Relaxed structures: Li2MgGeTe4

In Li2MgGeTe4, every Li atom was replaced by Na, Cu or Ag. Each began in the structure of Li2MgGeTe4, and the atoms and the lattice relaxed within its symmetry.

Li2MgGeTe4 (I-4), relaxed in AM05 (VASP):
{"group": "I-4", "cell": {"a": 6.471, "c": 12.034}, "sites": [["Ge", "2c", 0, 0.5, 0.25], ["Li", "2a", 0, 0, 0], ["Li", "2d", 0, 0.5, 0.75], ["Mg", "2b", 0, 0, 0.5], ["Te", "8g", 0.23, 0.2618, 0.127]]}

Li2MgGeTe4 (I-4), relaxed in mBEEF (VASP):
{"group": "I-4", "cell": {"a": 6.408, "c": 12.219}, "sites": [["Ge", "2c", 0, 0.5, 0.25], ["Li", "2a", 0, 0, 0], ["Li", "2d", 0, 0.5, 0.75], ["Mg", "2b", 0, 0, 0.5], ["Te", "8g", 0.2307, 0.2614, 0.1277]]}

Li2MgGeTe4 (I-4), relaxed in PBEsol0 (VASP):
{"group": "I-4", "cell": {"a": 6.379, "c": 11.934}, "sites": [["Ge", "2c", 0, 0.5, 0.25], ["Li", "2a", 0, 0, 0], ["Li", "2d", 0, 0.5, 0.75], ["Mg", "2b", 0, 0, 0.5], ["Te", "8g", 0.2293, 0.2608, 0.1277]]}

Li2MgGeTe4 (I-4), relaxed in LDA (SIESTA):
{"group": "I-4", "cell": {"a": 6.32, "c": 11.946}, "sites": [["Ge", "2c", 0, 0.5, 0.25], ["Li", "2a", 0, 0, 0], ["Li", "2d", 0, 0.5, 0.75], ["Mg", "2b", 0, 0, 0.5], ["Te", "8g", 0.2318, 0.253, 0.1264]]}

Na2MgGeTe4 (I-4), relaxed in r2SCAN (our DFT code) (doubtful: it relaxed to a cell whose proportions differ from the given one's by over 8%):
{"group": "I-4", "cell": {"a": 7.321, "c": 10.518}, "sites": [["Ge", "2c", 0, 0.5, 0.25], ["Mg", "2b", 0, 0, 0.5], ["Na", "2a", 0, 0, 0], ["Na", "2d", 0, 0.5, 0.75], ["Te", "8g", 0.1979, 0.7267, 0.3801]]}

Na2MgGeTe4 (I-4), relaxed in PBEsol0 (VASP):
{"group": "I-4", "cell": {"a": 7.396, "c": 9.824}, "sites": [["Ge", "2c", 0, 0.5, 0.25], ["Mg", "2b", 0, 0, 0.5], ["Na", "2a", 0, 0, 0], ["Na", "2d", 0, 0.5, 0.75], ["Te", "8g", 0.1945, 0.7226, 0.3856]]}

Cu2MgGeTe4 (I-4), relaxed in mBEEF (VASP):
{"group": "I-4", "cell": {"a": 6.1, "c": 12.169}, "sites": [["Cu", "2a", 0, 0, 0], ["Cu", "2d", 0, 0.5, 0.75], ["Ge", "2c", 0, 0.5, 0.25], ["Mg", "2b", 0, 0, 0.5], ["Te", "8g", 0.2313, 0.7619, 0.8721]]}

Cu2MgGeTe4 (I-4), relaxed in HSE06 (our DFT code):
{"group": "I-4", "cell": {"a": 6.123, "c": 12.257}, "sites": [["Cu", "2a", 0, 0, 0], ["Cu", "2d", 0, 0.5, 0.75], ["Ge", "2c", 0, 0.5, 0.25], ["Mg", "2b", 0, 0, 0.5], ["Te", "8g", 0.2364, 0.2375, 0.1287]]}

Cu2MgGeTe4 (I-4), relaxed in PBEsol0 (VASP):
{"group": "I-4", "cell": {"a": 6.041, "c": 12.127}, "sites": [["Cu", "2a", 0, 0, 0], ["Cu", "2d", 0, 0.5, 0.75], ["Ge", "2c", 0, 0.5, 0.25], ["Mg", "2b", 0, 0, 0.5], ["Te", "8g", 0.2351, 0.7635, 0.8711]]}

Ag2MgGeTe4 (I-4), relaxed in AM05 (VASP):
{"group": "I-4", "cell": {"a": 6.342, "c": 12.504}, "sites": [["Ag", "2a", 0, 0, 0], ["Ag", "2d", 0, 0.5, 0.75], ["Ge", "2c", 0, 0.5, 0.25], ["Mg", "2b", 0, 0, 0.5], ["Te", "8g", 0.2363, 0.2559, 0.129]]}

Ag2MgGeTe4 (I-4), relaxed in mBEEF (VASP):
{"group": "I-4", "cell": {"a": 6.38, "c": 12.477}, "sites": [["Ag", "2a", 0, 0, 0], ["Ag", "2d", 0, 0.5, 0.75], ["Ge", "2c", 0, 0.5, 0.25], ["Mg", "2b", 0, 0, 0.5], ["Te", "8g", 0.2349, 0.2603, 0.1289]]}

Ag2MgGeTe4 (I-4), relaxed in r2SCAN (our DFT code):
{"group": "I-4", "cell": {"a": 6.408, "c": 12.453}, "sites": [["Ag", "2a", 0, 0, 0], ["Ag", "2d", 0, 0.5, 0.75], ["Ge", "2c", 0, 0.5, 0.25], ["Mg", "2b", 0, 0, 0.5], ["Te", "8g", 0.2353, 0.2622, 0.129]]}

Ag2MgGeTe4 (I-4), relaxed in HSE06 (our DFT code):
{"group": "I-4", "cell": {"a": 6.42, "c": 12.459}, "sites": [["Ag", "2a", 0, 0, 0], ["Ag", "2d", 0, 0.5, 0.75], ["Ge", "2c", 0, 0.5, 0.25], ["Mg", "2b", 0, 0, 0.5], ["Te", "8g", 0.2344, 0.2647, 0.1294]]}

Ag2MgGeTe4 (I-4), relaxed in PBEsol0 (VASP):
{"group": "I-4", "cell": {"a": 6.312, "c": 12.358}, "sites": [["Ag", "2a", 0, 0, 0], ["Ag", "2d", 0, 0.5, 0.75], ["Ge", "2c", 0, 0.5, 0.25], ["Mg", "2b", 0, 0, 0.5], ["Te", "8g", 0.2347, 0.2614, 0.1296]]}

Ag2MgGeTe4 (I-4), relaxed in LDA (SIESTA):
{"group": "I-4", "cell": {"a": 6.25, "c": 12.407}, "sites": [["Ag", "2a", 0, 0, 0], ["Ag", "2d", 0, 0.5, 0.75], ["Ge", "2c", 0, 0.5, 0.25], ["Mg", "2b", 0, 0, 0.5], ["Te", "8g", 0.2389, 0.2524, 0.1283]]}
